Relaxed structures: amorphous Si47Al28Y25 oxide

A learned potential made each cell by melting and quenching, and set its density. DFT then relaxed only the atoms.

A cell of the glass (Al8O52Si14Y8), relaxed in r2SCAN:
82
Lattice="10.3598 0 0 0 10.3598 0 0 0 10.3598" pbc="T T T"
Si 6.863 2.437 0.012
Al 2.526 5.501 0.07
O 0.038 2.861 0.223
O 0.408 9.303 0.579
O 3.12 9.856 0.59
Y 7.465 5.849 0.839
O 9.298 7.014 0.761
Y 5.216 9.569 1.311
Si 1.737 9.895 1.402
O 7.296 2.617 1.63
O 6.597 7.765 1.573
Y 8.602 8.978 1.633
Al 0.198 2.047 1.719
O 1.984 5.239 1.707
O 1.532 1.02 1.942
O 9.243 0.893 2.019
O 6.915 0.065 2.372
Si 7.79 1.379 2.536
O 1.885 8.829 2.628
O 0.136 3.47 2.776
Si 1.371 4.541 3.013
O 7.481 5.518 2.965
O 4.453 8.666 3.106
O 2.572 3.774 3.813
Y 6.323 7.38 3.757
O 8.329 8.295 3.766
Si 2.999 8.882 3.81
O 0.572 5.555 4.047
O 8.056 1.906 4.082
Y 8.813 4.254 4.184
O 2.836 7.521 4.727
O 2.817 10.131 4.766
O 0.408 8.207 4.886
O 5.394 5.849 5.14
Si 9.235 8.501 5.082
O 6.342 0.364 5.167
Al 1.323 6.691 5.182
Si 7.8 0.914 5.416
Si 3.053 3.904 5.358
O 4.615 3.462 5.561
O 8.878 10.014 5.619
O 9.974 3.263 5.695
O 5.182 8.245 5.697
O 2.822 5.453 5.782
Al 4.093 6.865 5.839
O 7.279 4.149 5.907
Si 5.734 4.538 6.029
O 8.752 7.396 6.229
O 2.207 2.954 6.336
Al 5.446 9.827 6.334
Al 2.405 10.349 6.439
O 0.832 0.854 6.578
Si 0.681 2.457 6.558
O 8.039 1.628 6.829
O 4.112 0.404 6.998
O 0.905 6.699 6.988
Si 9.671 6.905 7.499
O 5.465 4.893 7.626
O 6.764 9.448 7.583
O 3.837 6.894 7.694
O 2.217 9.157 7.709
Y 8.29 3.604 7.93
O 0.115 2.873 8.067
Al 2.169 7.512 8.08
Y 8.807 0.072 8.234
O 9.09 5.604 8.178
O 9.847 8.169 8.534
Si 4.964 6.085 8.63
O 6.341 6.986 8.911
Si 6.481 8.651 8.98
Y 3.819 0.625 9.14
O 2.025 1.644 9.271
O 8.001 1.719 9.436
Si 1.116 2.935 9.405
O 1.945 4.295 9.369
O 5.059 9.1 9.53
O 1.73 6.998 9.731
O 6.98 3.994 9.861
O 7.718 9.208 9.884
O 4.257 5.726 10.02
Al 0.174 7.734 10.144
O 5.495 1.568 10.333

A cell of the glass (Al9O52Si14Y7), relaxed in r2SCAN:
82
Lattice="10.3239 0 0 0 10.3239 0 0 0 10.3239" pbc="T T T"
O 6.01 4.099 0.059
Al 9.216 4.639 0.057
O 0.919 8.148 0.257
Si 7.911 1.861 0.919
O 3.037 5.281 0.939
O 8.894 3.17 1.044
Al 1.647 4.284 0.995
O 8.713 6.048 0.992
O 1.92 2.558 1.052
Y 6.736 7.848 1.11
O 4.265 0.676 1.601
Si 1.672 8.184 1.696
O 6.485 2.051 1.844
Al 5.831 4.157 1.83
O 3.265 7.751 1.808
O 8.746 0.85 1.896
O 5.358 6.067 1.897
Si 3.73 6.206 2.016
Al 3.145 2.044 2.121
O 1.659 9.727 2.121
Al 9.453 6.84 2.361
O 8.577 8.339 2.417
O 6.461 9.716 2.438
Si 5.698 0.764 2.55
O 4.283 3.391 2.625
O 0.829 4.396 2.561
Y 0.038 2.336 2.742
O 0.837 7.184 2.665
O 7.079 4.376 3.042
Al 8.63 9.917 3.219
O 2.147 1.488 3.458
O 3.337 5.838 3.6
Si 1.575 10.275 3.667
O 10.296 0.183 3.828
O 9.131 5.952 3.867
O 5.222 1.174 4.047
Si 8.196 4.642 4.125
Al 3.839 4.209 4.162
O 9.264 3.445 4.466
Y 0.955 5.406 4.608
O 2.47 9.362 4.58
O 7.89 10.25 4.775
O 2.475 3.613 5.108
O 5.097 4.444 5.243
Y 3.86 7.92 5.25
Si 5.208 0.913 5.671
O 7.571 4.899 5.652
O 2.027 6.831 5.893
O 5.832 6.873 6.12
O 4.998 9.705 6.051
Si 6.042 5.293 6.178
Si 7.908 0.28 6.339
O 4.166 1.965 6.352
Si 2.641 2.583 6.422
O 1.565 1.404 6.482
O 6.604 1.432 6.464
O 0.327 4.79 6.776
O 9.137 1.235 6.851
Y 8.93 3.519 6.929
O 7.595 9.429 7.351
Si 2.243 7.1 7.498
O 3.742 7.716 7.496
O 5.975 4.638 7.686
Al 0.367 1.242 7.762
O 2.577 3.484 7.769
Y 5.837 8.375 7.924
O 1.295 8.31 8.017
Si 1.188 4.351 8.198
O 0.191 2.908 8.302
O 2.034 5.792 8.372
Y 5.831 2.474 8.65
O 8.284 4.565 8.892
O 0.483 0.155 9.09
Al 6.695 5.254 9.214
O 4.36 1.292 9.397
O 6.579 6.943 9.433
Si 1.352 9.179 9.374
O 7.446 1.567 9.752
O 0.612 4.626 9.916
O 2.849 9.59 9.904
O 5.437 9.259 10.144
Si 4.226 10.307 10.28

A cell of the glass (Al8O52Si14Y8), relaxed in r2SCAN:
82
Lattice="10.3598 0 0 0 10.3598 0 0 0 10.3598" pbc="T T T"
O 5.688 1.805 0.16
Y 7.472 6.438 0.343
O 4.979 6.851 0.31
O 0.757 1.3 0.747
O 6.695 4.283 0.99
Y 9.731 9.533 0.952
O 0.429 5.738 1.1
O 4.275 10.131 1.265
O 7.609 8.325 1.386
Al 2.991 8.942 1.405
Y 6.593 0.036 1.534
O 3.63 4.945 1.644
Si 4.413 6.354 1.811
O 1.348 9.02 1.961
Al 0.821 2.203 2.281
O 8.558 5.82 2.319
O 8.582 0.408 2.449
O 10.049 3.507 2.414
Si 10.032 5.115 2.437
O 3.454 7.515 2.395
O 5.829 6.133 2.616
Al 6.439 4.393 2.779
O 2.411 2.785 2.853
O 5.133 3.232 2.918
Si 3.66 3.862 2.91
Y 7.625 7.564 3.511
O 0.675 1.001 3.582
O 6.167 9.349 3.559
O 9.598 8.604 3.73
O 0.479 5.608 3.77
Y 1.291 7.724 3.794
Al 9.507 0.047 3.877
O 3.384 4.76 4.221
O 4.025 0.525 4.335
O 7.331 4.329 4.273
Al 2.247 0.746 4.471
Si 5.152 9.818 4.727
O 1.846 9.472 5.001
Y 1.685 4.1 5.179
O 8.777 0.457 5.378
O 4.458 8.513 5.456
O 6.975 6.582 5.564
Si 7.184 4.95 5.745
O 2.085 1.96 5.771
O 6.201 10.184 6.001
O 2.182 7.148 6.264
Al 2.853 8.756 6.26
Si 7.733 0.145 6.51
O 5.943 4.29 6.561
O 8.549 4.688 6.632
O 0.83 4.944 6.978
Y 5.955 7.898 7.057
Al 2.889 1.429 7.214
O 3.382 4.491 7.188
O 9.633 7.048 7.163
O 8.037 9.068 7.269
Si 9.731 5.445 7.436
O 3.201 10.066 7.382
O 7.667 1.261 7.645
O 4.47 2.154 7.554
Si 4.785 3.762 7.571
Al 2.52 6.007 7.589
O 4.119 6.982 8.089
Si 8.749 7.911 8.216
O 7.418 7.009 8.583
O 9.989 1.801 8.763
O 2.236 1.587 8.89
Si 8.396 1.579 9.06
O 5.352 4.067 9.091
O 9.661 5.275 9.096
O 5.391 8.953 9.071
O 1.867 6.05 9.22
Y 4.194 0.436 9.528
O 7.777 3.008 9.481
Si 4.299 7.798 9.479
O 9.525 8.301 9.535
Si 0.923 2.095 9.684
Si 0.736 5.214 9.951
O 3.003 8.575 10.024
Si 6.309 3.249 10.138
O 1.12 3.639 10.079
O 8.178 0.427 10.154

A cell of the glass (Al9O52Si14Y7), relaxed in r2SCAN:
82
Lattice="10.3239 0 0 0 10.3239 0 0 0 10.3239" pbc="T T T"
Al 7.377 8.764 0.029
O 2.377 0.964 0.102
O 0.552 2.717 0.092
Al 6.776 0.932 0.33
O 9.565 5.253 0.318
O 2.628 7.504 0.385
Si 2.089 2.477 0.613
Al 7.998 5.777 0.758
O 8.285 7.508 0.812
O 7.46 2.51 0.854
Y 0.357 7.276 1.004
O 6.216 9.689 1.093
Si 3.549 6.229 1.216
O 2.006 5.618 1.693
O 0.323 9.377 1.723
O 4.638 7.359 1.891
O 2.456 2.77 2.125
O 7.182 4.887 2.072
O 4.391 5.043 2.135
Si 7.15 3.205 2.322
Al 5.294 8.931 2.367
O 5.623 2.778 2.501
O 0.075 6.406 3.009
Si 1.19 5.271 3.134
Si 0.315 9.66 3.314
O 4.061 9.699 3.286
O 8.091 2.899 3.549
O 6.583 8.236 3.46
O 0.329 3.875 3.577
Y 5.668 6.124 3.616
O 0.402 0.885 3.685
Y 3.902 3.297 3.689
O 9.205 9.073 3.862
O 1.604 8.873 4.07
O 2.349 5.217 4.267
Al 0.865 2.314 4.471
Al 9.069 3.919 4.517
Si 7.73 8.932 4.463
Si 3.186 9.062 4.477
O 7.12 0.033 4.899
O 3.815 7.625 5.049
O 2.487 2.27 5.081
O 8.223 5.317 5.115
O 5.02 4.76 5.34
O 5.152 1.808 5.473
O 9.911 2.83 5.709
O 7.809 7.84 5.679
O 3.347 9.931 5.848
Si 6.465 1.005 6.077
Y 2.047 6.425 6.102
Si 8.715 6.524 6.112
O 10.3 6.649 6.118
Al 3.548 1.344 6.167
O 7.656 1.977 6.629
Si 4.977 4.766 6.969
O 5.907 0.01 7.209
Si 9.184 2.272 7.154
Y 4.752 8.587 7.236
O 3.344 4.848 7.423
O 5.581 6.297 7.389
O 8.207 6.27 7.654
O 9.965 1.028 7.776
O 3.278 1.563 7.812
O 2.805 7.48 7.911
O 5.579 3.792 8.056
O 9.234 3.505 8.203
Si 6.838 6.481 8.462
O 1.295 5.074 8.942
Si 2.844 4.758 9.013
O 6.572 8.009 8.952
O 3.742 9.398 9.133
Al 3.762 0.856 9.273
Si 2.505 8.316 9.278
O 0.967 8.795 9.372
Al 10.21 4.12 9.495
Y 0.067 0.411 9.779
O 6.821 5.519 9.777
O 3.087 3.361 9.885
O 5.268 1.502 9.974
O 3.924 5.599 9.965
O 8.156 10.317 10.017
Y 5.431 3.713 10.261

A cell of the glass (Al8O52Si14Y8), relaxed in r2SCAN:
82
Lattice="10.3598 0 0 0 10.3598 0 0 0 10.3598" pbc="T T T"
Y 2.458 6.324 0.411
Si 5.728 5.398 0.493
O 4.734 8.937 0.547
O 7.171 9.862 0.503
O 6.713 4.164 0.646
O 1.239 4.134 0.7
O 6.537 6.793 0.757
Si 3.407 9.78 1.098
Y 8.874 6.654 1.202
O 9.379 2.86 1.507
O 4.374 5.355 1.532
O 0.657 7.29 1.454
Al 6.331 8.466 1.502
O 3.661 0.83 1.818
Al 7.766 3.535 1.864
Si 0.474 3.463 1.981
Y 8.697 0.212 2.052
O 2.671 8.681 2.061
O 8.101 8.326 2.396
O 1.365 2.15 2.499
Si 1.12 8.409 2.542
O 6.86 2.374 2.736
O 0.327 9.8 2.69
O 8.038 5.089 2.751
Si 2.949 1.818 2.875
O 3.783 3.191 2.905
Si 4.199 4.724 3.073
O 5.667 8.149 3.123
O 0.391 4.513 3.17
O 6.981 10.294 3.433
O 5.62 4.969 3.831
O 3.172 5.62 3.906
O 1.23 7.604 3.975
Si 7.11 1.448 4.06
O 8.787 1.493 4.077
Si 7.223 5.253 4.146
Al 7.294 8.598 4.133
O 2.808 1.093 4.288
Y 0.464 1.101 4.636
O 7.216 6.739 4.757
Y 4.802 7.127 4.803
Y 1.038 5.096 5.13
O 8.778 9.086 5.071
O 6.038 1.586 5.241
O 7.71 4.083 5.156
O 3.375 8.768 5.254
Si 1.886 8.206 5.365
O 0.894 2.907 5.708
O 0.948 9.478 5.686
O 6.118 8.928 5.782
Y 4.265 0.525 5.883
O 1.794 6.93 6.347
Si 9.729 9.369 6.312
Si 8.249 4.152 6.702
O 9.588 5.113 6.652
O 9.785 0.582 6.761
O 4.394 6.159 6.82
O 2.408 4.42 6.908
O 2.868 1.715 7.098
Si 1.824 2.913 7.07
O 9.822 8.265 7.41
Si 6.241 8.92 7.393
O 8.428 2.79 7.493
O 7.156 5.053 7.522
Al 2.762 6.106 7.65
Al 5.683 5.885 7.917
O 4.805 9.577 7.867
O 6.509 7.457 8.041
Al 9.536 1.634 8.131
O 7.408 9.806 8.094
Y 8.768 6.654 8.164
O 0.661 2.838 8.379
O 1.637 5.552 8.972
O 3.205 7.394 8.954
Al 3.863 8.96 9.196
Al 0.477 4.345 9.447
O 4.982 5.389 9.433
O 9.161 0.607 9.559
Si 8.153 9.668 9.556
O 9.407 5.305 9.798
O 8.773 8.191 9.865
O 2.688 9.952 10.032

A cell of the glass (Al9O52Si14Y7), relaxed in r2SCAN:
82
Lattice="10.3239 0 0 0 10.3239 0 0 0 10.3239" pbc="T T T"
O 1.495 3.2 0.032
O 7.151 10.288 0.186
O 4.242 4.004 0.269
O 8.497 5.784 0.485
O 1.89 9.285 0.486
O 8.868 1.771 0.572
Al 4.271 5.767 0.582
O 9.559 9 0.746
Al 2.989 2.942 0.939
O 5.837 6.536 0.859
Al 3.406 10.023 0.901
Y 9.519 3.792 1.103
Si 0.692 9.068 1.546
O 3.266 1.32 1.554
Al 7.235 5.878 1.717
O 2.988 5.984 1.698
O 4.435 8.998 1.911
O 7.234 4.142 1.965
Y 8.477 0.173 2.262
O 0.554 4.912 2.47
O 0.955 7.805 2.493
O 0.423 0.004 2.604
O 2.742 3.571 2.608
Si 2.142 5.128 2.734
O 6.966 1.574 2.843
Si 7.457 3.045 3.144
O 7.506 6.704 3.233
O 9.103 3.093 3.277
Si 4.242 8.866 3.572
Y 2.861 1.655 3.83
O 8.78 8.946 3.93
O 2.881 9.765 3.958
O 4.116 7.359 4.125
O 2.164 5.512 4.336
O 5.482 9.605 4.281
Si 8.271 7.484 4.419
Y 0.697 8.699 4.365
O 6.863 3.684 4.5
Y 10.175 4.584 4.522
O 9.649 6.686 4.839
O 4.813 1.948 5.075
O 1.226 2.797 5.101
Al 3.7 6.016 5.128
O 4.642 4.575 5.408
Si 5.637 3.34 5.499
Al 5.743 0.384 5.562
O 7.423 0.788 5.787
O 7.43 7.673 5.845
O 0.584 0.502 6.079
Si 0.427 2.12 6.33
O 9.2 2.667 6.287
O 1.295 8.39 6.594
Si 7.797 1.918 6.846
O 3.595 6.538 6.84
O 6.493 2.949 6.877
O 5.137 0.055 7.184
Si 1.142 9.849 7.29
Si 7.412 7.323 7.414
O 8.101 5.922 7.74
O 2.59 0.022 7.754
O 1.017 2.47 7.788
O 5.838 7.328 7.935
Si 4.655 6.2 8.02
Si 4.05 0.502 8.265
O 8.127 1.334 8.319
O 5.22 4.761 8.253
O 1.786 4.964 8.272
Y 1.873 7.067 8.329
O 0.126 9.798 8.494
O 7.887 8.405 8.583
O 4.02 2.055 8.667
Si 1.027 3.695 8.864
O 10.215 7.097 9.116
Al 5.144 3.292 9.179
O 9.808 4.165 9.175
Al 9.072 5.762 9.166
Al 9.471 8.689 9.347
O 3.877 6.727 9.405
O 4.302 9.94 9.659
Si 7.631 1.425 9.89
O 6.523 2.568 9.885
Y 5.96 8.54 10.036
